Relaxed surfaces of Bi2TeS5 (Cmcm)

Miller indices refer to the conventional cell with roughly a = 5.5 Å, b = 14.3 Å, c = 12.9 Å. A slab's termination, or an adsorbate's site, needn't be the most stable one. Unless it was free, the lattice is the bulk crystal's, which may come from another functional.

A (010) slab (4 Bi, 10 S and 2 Te atoms), relaxed in RPBE with the first 12 atoms held:
16
Lattice="5.6058 0 0 0 13.0203 0 0 0 20.2155" pbc="T T F"
Te 0 3.255 8.817
Bi 0 7.35 8.902
Bi 0 12.181 8.902
S 2.803 7.253 9.264
S 2.803 12.277 9.264
S 2.803 3.255 9.675
S 0 9.765 10.541
S 0 0.743 10.951
S 0 5.767 10.951
Bi 2.803 0.84 11.314
Bi 2.803 5.67 11.314
Te 2.803 9.765 11.399
S 0 1.491 7.243
S 0 5.019 7.243
S 2.803 8.001 12.973
S 2.803 11.529 12.973

A (010) slab (4 Bi, 10 S and 2 Te atoms), relaxed in RPBE with the first 8 atoms held:
16
Lattice="5.6058 0 0 0 13.0203 0 0 0 20.2155" pbc="T T F"
S 0 1.491 5.993
S 0 5.019 5.993
Te 0 3.255 7.567
Bi 0 7.35 7.652
Bi 0 12.181 7.652
S 2.803 7.253 8.014
S 2.803 12.277 8.014
S 2.803 3.255 8.425
S 0 9.765 9.327
S 0 0.654 9.767
S 0 5.856 9.767
Bi 2.803 0.77 10.068
Bi 2.803 5.74 10.068
Te 2.803 9.765 10.212
S 2.803 7.999 11.78
S 2.803 11.531 11.78

A (010) slab with C added as an adsorbate (4 Bi, 1 C, 10 S and 2 Te atoms, net moment 0.7 μB), relaxed in RPBE with the first 8 atoms held:
17
Lattice="5.6058 0 0 0 13.0203 0 0 0 20.2155" pbc="T T F"
S 0 1.491 5.993
S 0 5.019 5.993
Te 0 3.255 7.567
Bi 0 7.35 7.652
Bi 0 12.181 7.652
S 2.803 7.253 8.014
S 2.803 12.277 8.014
S 2.803 3.255 8.425
S 5.275 9.766 9.417
S 0.027 0.629 9.758
S 0.025 5.885 9.761
Bi 2.86 0.708 10.133
Bi 2.858 5.797 10.13
Te 2.595 9.764 10.701
C 0.459 9.775 10.868
S 2.97 7.84 12.071
S 2.984 11.687 12.069

A (010) slab with C added as an adsorbate (4 Bi, 1 C, 10 S and 2 Te atoms), relaxed in RPBE with the first 8 atoms held:
17
Lattice="5.6058 0 0 0 13.0203 0 0 0 20.2155" pbc="T T F"
S 0 1.491 5.993
S 0 5.019 5.993
Te 0 3.255 7.567
Bi 0 7.35 7.652
Bi 0 12.181 7.652
S 2.803 7.253 8.014
S 2.803 12.277 8.014
S 2.803 3.255 8.425
S 5.595 9.699 9.301
S 5.585 5.792 9.736
Bi 1.722 0.49 9.942
Bi 2.734 5.534 9.952
Te 2.268 9.651 10.324
S 1.841 11.595 11.76
S 2.257 7.956 11.901
C 2.977 4.059 12.816
S 3.883 4.229 14.056

A (010) slab with C added as an adsorbate (4 Bi, 1 C, 10 S and 2 Te atoms), relaxed in RPBE with the first 8 atoms held:
17
Lattice="5.6058 0 0 0 13.0203 0 0 0 20.2155" pbc="T T F"
S 0 1.491 5.993
S 0 5.019 5.993
Te 0 3.255 7.567
Bi 0 7.35 7.652
Bi 0 12.181 7.652
S 2.803 7.253 8.014
S 2.803 12.277 8.014
S 2.803 3.255 8.425
S 0.102 9.838 9.31
S 0 0.657 9.789
Bi 2.819 1.047 9.828
S 5.593 5.923 9.809
Bi 2.91 6.012 10.269
Te 3.65 9.87 10.589
C 4.338 8.697 12.326
S 3.23 7.379 12.615
S 0 9.083 13.281

A (010) slab with C added as an adsorbate (4 Bi, 1 C, 10 S and 2 Te atoms), relaxed in RPBE with the first 8 atoms held:
17
Lattice="5.6058 0 0 0 13.0203 0 0 0 20.2155" pbc="T T F"
S 0 1.491 5.993
S 0 5.019 5.993
Te 0 3.255 7.567
Bi 0 7.35 7.652
Bi 0 12.181 7.652
S 2.803 7.253 8.014
S 2.803 12.277 8.014
S 2.803 3.255 8.425
S 0.082 9.735 9.317
S 5.59 5.82 9.726
Bi 2.679 1.217 10.069
S 5.308 0.105 10.178
Bi 2.663 6.017 10.263
Te 2.446 9.944 10.265
C 0.493 1.478 10.461
S 2.26 11.621 11.843
S 2.436 8.092 11.858

A (010) slab (4 Bi, 10 S and 2 Te atoms), relaxed in RPBE with the first 8 atoms held:
16
Lattice="5.6058 0 0 0 13.0203 0 0 0 20.2155" pbc="T T F"
S 0 1.491 5.993
S 0 5.019 5.993
Te 0 3.255 7.567
Bi 0 7.35 7.652
Bi 0 12.181 7.652
S 2.803 7.253 8.014
S 2.803 12.277 8.014
S 2.803 3.255 8.425
S 5.468 9.765 9.351
S 0.02 0.665 9.75
S 0.02 5.844 9.75
Bi 2.872 0.748 10.087
Bi 2.871 5.754 10.082
Te 3.087 9.764 10.261
S 3.122 7.974 11.816
S 3.121 11.555 11.817

A (100) slab (16 Bi, 40 S and 8 Te atoms), relaxed in r2SCAN+rVV10 with the first 16 atoms held:
64
Lattice="12.4945 0 0 0 13.7486 0 0 0 25.3222" pbc="T T F"
S 1.405 0.709 12.661
S 4.842 0.709 12.661
Te 3.124 2.284 12.661
Bi 7.112 2.306 12.661
Bi 11.63 2.306 12.661
S 9.371 4.052 12.661
S 0.728 4.328 12.661
S 5.519 4.328 12.661
S 6.976 9.421 12.661
S 11.766 9.421 12.661
S 3.124 9.697 12.661
Bi 0.864 11.443 12.661
Bi 5.383 11.443 12.661
Te 9.371 11.464 12.661
S 7.652 13.039 12.661
S 11.089 13.039 12.661
S 1.386 1.203 6.732
S 4.861 1.203 6.732
Te 3.124 2.79 7.013
Bi 6.949 2.878 7.023
Bi 11.793 2.878 7.023
S 0.711 4.963 7.039
S 5.537 4.963 7.039
S 9.371 4.694 7.252
S 3.124 3.046 9.405
S 6.955 2.744 9.582
S 11.787 2.744 9.582
Te 9.371 4.809 9.61
Bi 0.826 4.896 9.66
Bi 5.422 4.896 9.66
S 1.422 7.844 9.835
S 4.826 7.844 9.835
S 7.642 6.4 10.062
S 11.1 6.4 10.062
Bi 7.031 9.431 10.073
Bi 11.711 9.431 10.073
S 0.826 11.471 10.073
S 5.422 11.471 10.073
Te 3.124 9.489 10.199
S 9.371 11.099 10.272
S 3.124 2.649 15.05
Te 9.371 4.26 15.123
S 7.073 2.277 15.249
S 11.669 2.277 15.249
Bi 0.783 4.317 15.249
Bi 5.464 4.317 15.249
S 1.395 7.349 15.26
S 4.852 7.349 15.26
S 7.669 5.904 15.488
S 11.073 5.904 15.488
Te 3.124 8.94 15.712
Bi 7.073 8.853 15.662
Bi 11.669 8.853 15.662
S 0.708 11.005 15.74
S 5.539 11.005 15.74
S 9.371 10.702 15.917
S 3.124 9.054 18.07
S 6.958 8.786 18.284
S 11.784 8.786 18.284
Bi 0.702 10.871 18.299
Bi 5.546 10.871 18.299
Te 9.371 10.959 18.31
S 7.633 12.545 18.59
S 11.109 12.545 18.59

A (100) slab (16 Bi, 40 S and 8 Te atoms), relaxed in r2SCAN+rVV10 with the first 32 atoms held:
64
Lattice="12.4945 0 0 0 13.7486 0 0 0 22.6066" pbc="T T F"
S 6.976 2.546 9.946
S 11.766 2.546 9.946
S 3.124 2.823 9.946
Bi 0.864 4.569 9.946
Bi 5.383 4.569 9.946
Te 9.371 4.59 9.946
S 7.652 6.165 9.946
S 11.089 6.165 9.946
S 1.405 7.583 9.946
S 4.842 7.583 9.946
Te 3.124 9.159 9.946
Bi 7.112 9.18 9.946
Bi 11.63 9.18 9.946
S 9.371 10.926 9.946
S 0.728 11.202 9.946
S 5.519 11.202 9.946
S 1.405 0.709 12.661
S 4.842 0.709 12.661
Te 3.124 2.284 12.661
Bi 7.112 2.306 12.661
Bi 11.63 2.306 12.661
S 9.371 4.052 12.661
S 0.728 4.328 12.661
S 5.519 4.328 12.661
S 6.976 9.421 12.661
S 11.766 9.421 12.661
S 3.124 9.697 12.661
Bi 0.864 11.443 12.661
Bi 5.383 11.443 12.661
Te 9.371 11.464 12.661
S 7.652 13.039 12.661
S 11.089 13.039 12.661
Bi 7.001 2.456 7.342
Bi 11.741 2.456 7.342
S 0.821 4.437 7.261
S 5.427 4.437 7.261
S 7.068 9.311 7.261
S 11.674 9.311 7.261
Bi 0.753 11.292 7.342
Bi 5.494 11.292 7.342
S 1.399 0.74 7.409
S 4.849 0.74 7.409
S 7.646 13.008 7.409
S 11.096 13.008 7.409
Te 3.124 2.378 7.472
S 9.371 4.115 7.543
S 3.124 9.634 7.543
Te 9.371 11.37 7.472
S 3.124 2.759 15.064
Te 9.371 4.496 15.134
Te 3.124 9.253 15.134
S 9.371 10.989 15.064
S 7.646 6.134 15.198
S 11.096 6.134 15.198
S 1.399 7.614 15.198
S 4.849 7.614 15.198
S 7.068 2.437 15.346
S 11.674 2.437 15.346
Bi 0.753 4.418 15.265
Bi 5.494 4.418 15.265
Bi 7.001 9.33 15.265
Bi 11.741 9.33 15.265
S 0.821 11.311 15.346
S 5.427 11.311 15.346

A (110) slab (12 Bi, 30 S and 6 Te atoms), relaxed in r2SCAN+rVV10 with the first 16 atoms held:
48
Lattice="7.3912 0 0 0 12.4945 0 0 0 27.7426" pbc="T T F"
S 6.767 0.728 12.281
S 6.767 5.519 12.281
S 7.023 9.371 12.383
Te 1.276 3.124 13.032
Bi 1.256 7.112 13.024
Bi 1.256 11.63 13.024
S 2.741 1.405 13.611
S 2.741 4.842 13.611
S 4.06 7.652 14.132
S 4.06 11.089 14.132
Bi 5.545 0.864 14.718
Bi 5.545 5.383 14.718
Te 5.525 9.371 14.711
S 7.169 3.124 15.36
S 0.034 6.976 15.461
S 0.034 11.766 15.461
S 0.485 0.712 6.862
S 0.485 5.535 6.862
S 0.596 9.371 7.156
Te 2.397 3.124 7.602
Bi 2.395 7.046 7.599
Bi 2.395 11.696 7.599
S 4.033 1.383 7.855
S 4.033 4.865 7.855
S 5.283 7.642 9.053
S 5.283 11.1 9.053
Bi 6.837 0.809 9.279
Bi 6.837 5.439 9.279
Te 6.917 9.371 9.302
S 1.323 3.124 9.741
S 1.482 6.934 10.005
S 1.482 11.808 10.005
S 5.319 0.687 17.738
S 5.319 5.56 17.738
S 5.478 9.371 18.001
Te 7.275 3.124 18.44
Bi 7.356 7.056 18.464
Bi 7.356 11.686 18.464
S 1.517 1.394 18.69
S 1.517 4.853 18.69
S 2.767 7.63 19.887
S 2.767 11.112 19.887
Bi 4.406 0.798 20.144
Bi 4.406 5.449 20.144
Te 4.404 9.371 20.14
S 6.205 3.124 20.586
S 6.316 6.959 20.881
S 6.316 11.783 20.881

A (010) slab (8 Bi, 20 S and 4 Te atoms), relaxed in r2SCAN+rVV10 with the first 14 atoms held:
32
Lattice="5.4311 0 0 0 12.4945 0 0 0 26.7903" pbc="T T F"
S 0 0.728 10.849
S 0 5.519 10.849
Bi 2.716 0.864 11.09
Bi 2.716 5.383 11.09
Te 2.716 9.371 11.111
S 2.716 7.652 12.686
S 2.716 11.089 12.686
S 2.716 1.405 14.104
S 2.716 4.842 14.104
Te 2.716 3.124 15.68
Bi 2.716 7.112 15.701
Bi 2.716 11.63 15.701
S 0 6.976 15.942
S 0 11.766 15.942
S 0 1.388 7.068
S 0 4.859 7.068
Te 0 3.124 8.627
Bi 0 7.006 8.776
Bi 0 11.735 8.776
S 2.716 6.987 9.05
S 2.716 11.755 9.05
S 2.716 3.124 9.3
S 0 9.371 10.543
S 0 3.124 16.248
S 2.716 9.371 17.49
S 2.716 0.74 17.741
S 2.716 5.508 17.741
Bi 0 0.759 18.014
Bi 0 5.488 18.014
Te 0 9.371 18.164
S 0 7.635 19.722
S 0 11.107 19.722

A (130) slab (12 Bi, 30 S and 6 Te atoms), relaxed in r2SCAN+rVV10 with the first 16 atoms held:
48
Lattice="10.6594 0 0 0 12.4945 0 0 0 24.5777" pbc="T T F"
S 1.925 0.728 10.733
S 1.925 5.519 10.733
S 2.103 9.371 10.944
S 9.324 7.652 11.08
S 9.324 11.089 11.08
Bi 10.353 0.864 12.3
Te 3.242 3.124 12.294
Bi 10.353 5.383 12.3
Bi 3.229 7.112 12.278
Te 10.34 9.371 12.284
Bi 3.229 11.63 12.278
S 4.258 1.405 13.498
S 4.258 4.842 13.498
S 0.82 3.124 13.634
S 0.998 6.976 13.845
S 0.998 11.766 13.845
S 6.105 0.709 6.901
S 6.105 5.538 6.901
S 2.833 7.635 7.156
S 2.833 11.107 7.156
S 6.089 9.371 7.266
Te 3.92 9.371 8.331
Bi 3.926 0.737 8.374
Bi 3.926 5.51 8.374
Te 7.283 3.124 8.55
Bi 7.315 7.044 8.555
Bi 7.315 11.697 8.555
S 8.521 1.394 9.661
S 5.206 3.124 9.74
S 8.521 4.853 9.661
S 5.212 6.905 10.095
S 5.212 11.837 10.095
S 8.37 0.658 14.482
S 8.37 5.589 14.482
S 8.376 9.371 14.838
S 5.062 7.641 14.917
S 5.062 11.1 14.917
Bi 6.267 0.797 16.022
Bi 6.267 5.45 16.022
Te 6.299 9.371 16.028
Te 9.663 3.124 16.246
Bi 9.656 6.984 16.203
Bi 9.656 11.758 16.203
S 7.493 3.124 17.312
S 0.09 1.387 17.422
S 0.09 4.86 17.422
S 7.477 6.957 17.677
S 7.477 11.785 17.677

A (110) slab (12 Bi, 30 S and 6 Te atoms), relaxed in r2SCAN+rVV10 with the first 20 atoms held:
48
Lattice="7.3912 0 0 0 12.4945 0 0 0 29.0927" pbc="T T F"
S 4.736 1.405 11.76
S 4.736 4.842 11.76
S 6.055 7.652 12.281
S 6.055 11.089 12.281
Bi 0.149 0.864 12.868
Bi 0.149 5.383 12.868
Te 0.129 9.371 12.86
S 1.773 3.124 13.509
S 2.03 6.976 13.611
S 2.03 11.766 13.611
S 6.767 0.728 15.482
S 6.767 5.519 15.482
S 7.023 9.371 15.583
Te 1.276 3.124 16.233
Bi 1.256 7.112 16.225
Bi 1.256 11.63 16.225
S 2.741 1.405 16.811
S 2.741 4.842 16.811
S 4.06 7.652 17.333
S 4.06 11.089 17.333
S 0.714 7.637 7.106
S 0.714 11.105 7.106
Bi 2.269 0.709 7.822
Bi 2.269 5.539 7.822
Te 2.158 9.371 7.81
S 4.232 6.951 8.435
S 4.232 11.791 8.435
S 3.881 3.124 8.595
S 1.372 0.705 10.248
S 1.372 5.542 10.248
S 1.739 9.371 10.211
Te 3.313 3.124 10.912
Bi 3.414 7.069 10.981
Bi 3.414 11.673 10.981
Bi 5.382 0.822 18.111
Bi 5.382 5.425 18.111
Te 5.483 9.371 18.18
S 0.033 6.953 18.845
S 0.033 11.789 18.845
S 7.057 3.124 18.881
S 4.915 9.371 20.497
S 4.565 0.704 20.658
S 4.565 5.544 20.658
Te 6.638 3.124 21.283
Bi 6.527 6.956 21.271
Bi 6.527 11.786 21.271
S 0.691 1.39 21.986
S 0.691 4.857 21.986

A (011) slab (12 Bi, 30 S and 6 Te atoms), relaxed in r2SCAN+rVV10 with the first 16 atoms held:
48
Lattice="5.4311 0 0 0 18.5779 0 0 0 27.5035" pbc="T T F"
S 2.716 5.985 11.853
S 0 8.705 12.003
Te 0 6.383 12.215
Bi 2.716 3.173 12.351
S 0 3.26 12.614
S 2.716 0.465 12.957
Bi 0 11.3 13.63
S 2.716 11.569 13.692
S 0 13.867 13.812
Bi 2.716 14.137 13.873
S 0 6.393 14.547
S 2.716 3.599 14.89
Bi 0 3.685 15.152
Te 2.716 0.476 15.288
S 2.716 16.732 15.5
S 0 0.874 15.65
S 2.716 4.277 6.504
S 0 1.462 6.969
Te 2.716 2.08 7.266
Bi 0 17.49 7.608
S 2.716 17.183 7.829
S 0 14.223 8.153
S 2.716 8.218 8.639
Bi 2.716 5.621 9.007
S 0 6.188 9.077
Bi 0 8.744 9.313
S 2.716 2.298 9.594
S 0 17.728 10.16
Te 0 14.075 10.402
Bi 2.716 17.306 10.388
S 0 11.722 10.815
S 2.716 14.686 10.965
S 0 10.751 16.538
S 2.716 13.714 16.689
Bi 0 8.13 17.116
Te 2.716 11.362 17.101
S 2.716 7.708 17.344
S 0 4.561 17.909
Bi 2.716 16.692 18.19
S 2.716 0.671 18.427
Bi 0 1.238 18.496
S 0 17.219 18.865
S 2.716 11.214 19.351
S 0 8.254 19.675
Bi 2.716 7.947 19.895
Te 0 4.779 20.237
S 2.716 5.397 20.535
S 0 2.582 21

A (001) slab (8 Bi, 20 S and 4 Te atoms), relaxed in r2SCAN+rVV10 with the first 8 atoms held:
32
Lattice="7.3912 0 0 3.4004 10.1025 0 0 0 26.9545" pbc="T T F"
S 0.66 0.261 11.759
S 6.055 5.312 11.759
Te 2.125 0.839 13.477
S 1.628 3.563 13.477
Te 7.52 5.891 13.477
S 7.023 8.614 13.477
S 0.66 0.261 15.196
S 6.055 5.312 15.196
S 8.981 6.151 7.182
Te 2.513 4.074 7.653
S 10.364 9.81 8.557
S 4.548 4.378 8.729
S 6.913 8.753 8.939
Bi 7.324 6.138 9.429
Bi 1.793 0.642 9.481
S 8.545 3.532 9.653
Bi 8.844 9.417 10.584
S 9.288 6.755 10.952
S 3.959 1.642 11.335
Bi 3.29 4.128 11.378
S 9.355 6.693 15.62
Bi 8.685 9.18 15.577
S 3.892 1.704 16.003
Bi 3.449 4.365 16.371
S 6.55 8.583 17.301
Bi 1.928 1.087 17.526
Bi 7.189 5.693 17.474
S 1.517 3.702 18.016
S 9.944 9.429 18.226
S 4.969 4.759 18.397
Te 7.908 9.126 19.302
S 3.585 1.099 19.772

A (110) slab (16 Bi, 40 S and 8 Te atoms), relaxed in r2SCAN+rVV10 with the first 26 atoms held:
64
Lattice="7.3912 0 0 0 12.4945 0 0 0 32.7938" pbc="T T F"
Te 1.276 3.124 13.032
Bi 1.256 7.112 13.024
Bi 1.256 11.63 13.024
S 2.741 1.405 13.611
S 2.741 4.842 13.611
S 4.06 7.652 14.132
S 4.06 11.089 14.132
Bi 5.545 0.864 14.718
Bi 5.545 5.383 14.718
Te 5.525 9.371 14.711
S 7.169 3.124 15.36
S 0.034 6.976 15.461
S 0.034 11.766 15.461
S 4.771 0.728 17.333
S 4.771 5.519 17.333
S 5.028 9.371 17.434
Te 6.672 3.124 18.083
Bi 6.652 7.112 18.075
Bi 6.652 11.63 18.075
S 0.745 1.405 18.662
S 0.745 4.842 18.662
S 2.065 7.652 19.183
S 2.065 11.089 19.183
Bi 3.549 0.864 19.77
Bi 3.549 5.383 19.77
Te 3.53 9.371 19.762
S 0.567 0.701 6.908
S 0.567 5.547 6.908
S 0.652 9.371 7.243
Bi 2.462 7.054 7.648
Bi 2.462 11.688 7.648
Te 2.465 3.124 7.659
S 4.099 1.38 7.916
S 4.099 4.867 7.916
S 5.342 7.642 9.114
S 5.342 11.1 9.114
Bi 6.896 0.804 9.335
Bi 6.896 5.443 9.335
Te 6.97 9.371 9.383
S 1.379 3.124 9.795
S 1.547 6.943 10.062
S 1.547 11.799 10.062
S 6.784 0.758 12.28
S 6.784 5.489 12.28
S 6.922 9.371 12.614
S 5.274 3.124 20.18
S 5.413 7.006 20.514
S 5.413 11.736 20.514
S 3.258 0.696 22.732
S 3.258 5.551 22.732
S 3.427 9.371 22.999
Te 5.227 3.124 23.411
Bi 5.3 7.051 23.458
Bi 5.3 11.691 23.458
S 6.855 1.395 23.68
S 6.855 4.852 23.68
S 0.706 7.627 24.878
S 0.706 11.114 24.878
Bi 2.343 0.806 25.145
Bi 2.343 5.441 25.145
Te 2.341 9.371 25.135
S 4.153 3.124 25.551
S 4.238 6.948 25.886
S 4.238 11.794 25.886

A (010) slab with N added as an adsorbate (4 Bi, 1 N, 10 S and 2 Te atoms, net moment 0.3 μB), relaxed in RPBE with the first 8 atoms held:
17
Lattice="5.6058 0 0 0 13.0203 0 0 0 20.2155" pbc="T T F"
S 0 1.491 5.993
S 0 5.019 5.993
Te 0 3.255 7.567
Bi 0 7.35 7.652
Bi 0 12.181 7.652
S 2.803 7.253 8.014
S 2.803 12.277 8.014
S 2.803 3.255 8.425
S 5.554 9.727 9.33
S 0.01 0.629 9.768
S 0.018 5.869 9.753
Bi 2.821 0.995 9.936
Bi 3.007 6.155 10.334
N 0.853 9.44 10.623
Te 2.853 10.037 10.715
S 3.382 8.121 12.099
S 2.91 11.824 12.178

A (010) slab with N added as an adsorbate (4 Bi, 1 N, 10 S and 2 Te atoms, net moment 1 μB), relaxed in RPBE with the first 8 atoms held:
17
Lattice="5.6058 0 0 0 13.0203 0 0 0 20.2155" pbc="T T F"
S 0 1.491 5.993
S 0 5.019 5.993
Te 0 3.255 7.567
Bi 0 7.35 7.652
Bi 0 12.181 7.652
S 2.803 7.253 8.014
S 2.803 12.277 8.014
S 2.803 3.255 8.425
S 0.079 9.707 9.401
S 5.592 0.659 9.746
S 5.597 5.85 9.766
Bi 2.789 5.456 9.873
Bi 2.678 0.426 10.286
Te 2.376 9.545 10.282
S 2.385 11.359 11.867
S 2.288 7.447 12.669
N 0.97 6.91 13.186

A (010) slab with N added as an adsorbate (4 Bi, 1 N, 10 S and 2 Te atoms, net moment 1 μB), relaxed in RPBE with the first 8 atoms held:
17
Lattice="5.6058 0 0 0 13.0203 0 0 0 20.2155" pbc="T T F"
S 0 1.491 5.993
S 0 5.019 5.993
Te 0 3.255 7.567
Bi 0 7.35 7.652
Bi 0 12.181 7.652
S 2.803 7.253 8.014
S 2.803 12.277 8.014
S 2.803 3.255 8.425
S 5.515 9.821 9.455
S 0.019 0.696 9.733
S 5.6 5.849 9.739
N 2.817 3.65 9.944
Bi 2.93 0.628 10.225
Bi 2.91 6.029 10.33
Te 3.204 9.82 10.324
S 3.163 11.638 11.914
S 3.315 8.216 12.056

A (010) slab with N added as an adsorbate (4 Bi, 1 N, 10 S and 2 Te atoms, net moment 0.3 μB), relaxed in RPBE with the first 8 atoms held:
17
Lattice="5.6058 0 0 0 13.0203 0 0 0 20.2155" pbc="T T F"
S 0 1.491 5.993
S 0 5.019 5.993
Te 0 3.255 7.567
Bi 0 7.35 7.652
Bi 0 12.181 7.652
S 2.803 7.253 8.014
S 2.803 12.277 8.014
S 2.803 3.255 8.425
S 0.073 9.738 9.343
S 5.591 5.833 9.736
Bi 2.835 1.069 10.015
S 5.498 0.078 10.165
N 0.672 1.458 10.244
Bi 2.672 5.979 10.234
Te 2.442 9.909 10.221
S 2.451 8.1 11.839
S 2.302 11.656 11.769

A (010) slab (4 Bi, 10 S and 2 Te atoms), relaxed in RPBE with the first 8 atoms held:
16
Lattice="5.6058 0 0 0 13.0203 0 0 0 20.2155" pbc="T T F"
S 0 1.491 5.993
S 0 5.019 5.993
Te 0 3.255 7.567
Bi 0 7.35 7.652
Bi 0 12.181 7.652
S 2.803 7.253 8.014
S 2.803 12.277 8.014
S 2.803 3.255 8.425
S 5.483 9.787 9.353
S 0.019 0.678 9.745
S 0.017 5.858 9.754
Bi 2.841 0.93 9.966
Bi 2.92 5.956 10.213
Te 3.102 9.899 10.271
S 3.158 11.624 11.829
S 3.134 8.065 11.851

A (010) slab with H added as an adsorbate (4 Bi, 1 H, 10 S and 2 Te atoms, net moment 0.6 μB), relaxed in RPBE with the first 8 atoms held:
17
Lattice="5.6058 0 0 0 13.0203 0 0 0 20.2155" pbc="T T F"
S 0 1.491 5.993
S 0 5.019 5.993
Te 0 3.255 7.567
Bi 0 7.35 7.652
Bi 0 12.181 7.652
S 2.803 7.253 8.014
S 2.803 12.277 8.014
S 2.803 3.255 8.425
S 0.02 9.777 9.202
S 5.599 0.657 9.808
S 5.603 5.826 9.778
Bi 2.805 1.028 9.892
Te 2.802 9.649 10.028
Bi 2.805 5.822 10.2
S 2.798 7.967 11.771
S 2.878 11.461 11.835
H 1.535 11.407 12.018

A (100) slab (16 Bi, 40 S and 8 Te atoms), relaxed in r2SCAN+rVV10 with the first 16 atoms held:
64
Lattice="12.6904 0 0 0 13.9506 0 0 0 25.4645" pbc="T T F"
S 1.438 0.728 12.732
S 4.908 0.728 12.732
Te 3.173 2.315 12.732
Bi 7.202 2.34 12.732
Bi 11.834 2.34 12.732
S 9.518 4.051 12.732
S 0.735 4.385 12.732
S 5.61 4.385 12.732
S 7.08 9.565 12.732
S 11.955 9.565 12.732
S 3.173 9.9 12.732
Bi 0.857 11.61 12.732
Bi 5.488 11.61 12.732
Te 9.518 11.636 12.732
S 7.783 13.222 12.732
S 11.253 13.222 12.732
S 7.794 12.091 6.631
S 11.242 12.091 6.631
Te 9.518 10.512 7.048
Bi 0.696 10.535 7.071
Bi 5.65 10.535 7.071
S 7.013 8.429 7.25
S 12.023 8.429 7.25
S 3.173 8.718 7.44
S 9.518 10.464 9.448
S 0.734 10.873 9.605
S 5.612 10.873 9.605
Te 3.173 8.824 9.786
S 7.824 5.848 9.86
S 11.212 5.848 9.86
Bi 7.154 8.728 9.853
Bi 11.882 8.728 9.853
Bi 0.783 4.373 10.141
Bi 5.562 4.373 10.141
S 7.178 2.295 10.173
S 11.857 2.295 10.173
Te 9.518 4.189 10.272
S 3.173 2.748 10.364
S 1.44 7.301 10.47
S 4.906 7.301 10.47
S 7.785 6.65 14.994
S 11.251 6.65 14.994
S 9.518 11.203 15.101
Te 3.173 9.761 15.193
Bi 7.129 9.577 15.324
Bi 11.907 9.577 15.324
S 0.833 11.656 15.291
S 5.512 11.656 15.291
Bi 0.809 5.222 15.611
Bi 5.537 5.222 15.611
S 1.479 8.102 15.605
S 4.867 8.102 15.605
Te 9.518 5.127 15.679
S 7.079 3.078 15.86
S 11.957 3.078 15.86
S 3.173 3.486 16.016
S 9.518 5.233 18.025
S 0.668 5.521 18.214
S 5.677 5.521 18.214
Te 3.173 3.438 18.416
Bi 7.041 3.416 18.393
Bi 11.995 3.416 18.393
S 1.449 1.86 18.834
S 4.897 1.86 18.834

A (100) slab (16 Bi, 40 S and 8 Te atoms), relaxed in r2SCAN+rVV10 with the first 32 atoms held:
64
Lattice="12.6904 0 0 0 13.9506 0 0 0 22.7134" pbc="T T F"
S 7.08 2.59 9.981
S 11.955 2.59 9.981
S 3.173 2.925 9.981
Bi 0.857 4.635 9.981
Bi 5.488 4.635 9.981
Te 9.518 4.66 9.981
S 7.783 6.247 9.981
S 11.253 6.247 9.981
S 1.438 7.704 9.981
S 4.908 7.704 9.981
Te 3.173 9.29 9.981
Bi 7.202 9.316 9.981
Bi 11.834 9.316 9.981
S 9.518 11.026 9.981
S 0.735 11.361 9.981
S 5.61 11.361 9.981
S 1.438 0.728 12.732
S 4.908 0.728 12.732
Te 3.173 2.315 12.732
Bi 7.202 2.34 12.732
Bi 11.834 2.34 12.732
S 9.518 4.051 12.732
S 0.735 4.385 12.732
S 5.61 4.385 12.732
S 7.08 9.565 12.732
S 11.955 9.565 12.732
S 3.173 9.9 12.732
Bi 0.857 11.61 12.732
Bi 5.488 11.61 12.732
Te 9.518 11.636 12.732
S 7.783 13.222 12.732
S 11.253 13.222 12.732
S 0.824 4.467 7.312
S 5.521 4.467 7.312
S 7.169 9.484 7.312
S 11.866 9.484 7.312
Bi 7.087 2.479 7.398
Bi 11.948 2.479 7.398
Bi 0.742 11.472 7.398
Bi 5.603 11.472 7.398
S 1.433 0.769 7.498
S 4.912 0.769 7.498
Te 3.173 2.396 7.539
Te 9.518 11.555 7.539
S 7.778 13.181 7.498
S 11.257 13.181 7.498
S 9.518 4.1 7.598
S 3.173 9.85 7.598
S 3.173 2.875 15.116
S 9.518 11.076 15.116
Te 9.518 4.58 15.175
S 7.778 6.206 15.215
S 11.257 6.206 15.215
S 1.433 7.744 15.215
S 4.912 7.744 15.215
Te 3.173 9.371 15.175
Bi 0.742 4.497 15.315
Bi 5.603 4.497 15.315
Bi 7.087 9.454 15.315
Bi 11.948 9.454 15.315
S 7.169 2.509 15.402
S 11.866 2.509 15.402
S 0.824 11.442 15.402
S 5.521 11.442 15.402

A (110) slab (12 Bi, 30 S and 6 Te atoms), relaxed in r2SCAN+rVV10 with the first 16 atoms held:
48
Lattice="7.4982 0 0 0 12.6904 0 0 0 27.9152" pbc="T T F"
S 6.879 0.735 12.349
S 6.879 5.61 12.349
S 7.191 9.518 12.471
Te 1.307 3.173 13.108
Bi 1.283 7.202 13.099
Bi 1.283 11.834 13.099
S 2.783 1.438 13.69
S 2.783 4.908 13.69
S 4.138 7.783 14.225
S 4.138 11.253 14.225
Bi 5.638 0.857 14.816
Bi 5.638 5.488 14.816
Te 5.614 9.518 14.807
S 7.229 3.173 15.444
S 0.042 7.08 15.567
S 0.042 11.955 15.567
S 0.695 0.73 6.981
S 0.695 5.615 6.981
S 0.887 9.518 7.289
Te 2.558 3.173 7.803
Bi 2.588 7.111 7.758
Bi 2.588 11.925 7.758
S 4.18 1.43 8.148
S 4.18 4.915 8.148
S 5.572 7.789 9.037
S 5.572 11.247 9.037
Bi 7.069 0.778 9.379
Bi 7.069 5.567 9.379
Te 7.194 9.518 9.372
S 1.361 3.173 9.875
S 1.601 7.048 10.143
S 1.601 11.988 10.143
S 5.32 0.703 17.772
S 5.32 5.643 17.772
S 5.56 9.518 18.04
Te 7.225 3.173 18.543
Bi 7.35 7.123 18.536
Bi 7.35 11.912 18.536
S 1.349 1.444 18.878
S 1.349 4.902 18.878
S 2.741 7.776 19.768
S 2.741 11.26 19.768
Te 4.363 9.518 20.112
Bi 4.334 0.766 20.157
Bi 4.334 5.579 20.157
S 6.034 3.173 20.627
S 6.226 7.075 20.935
S 6.226 11.96 20.935
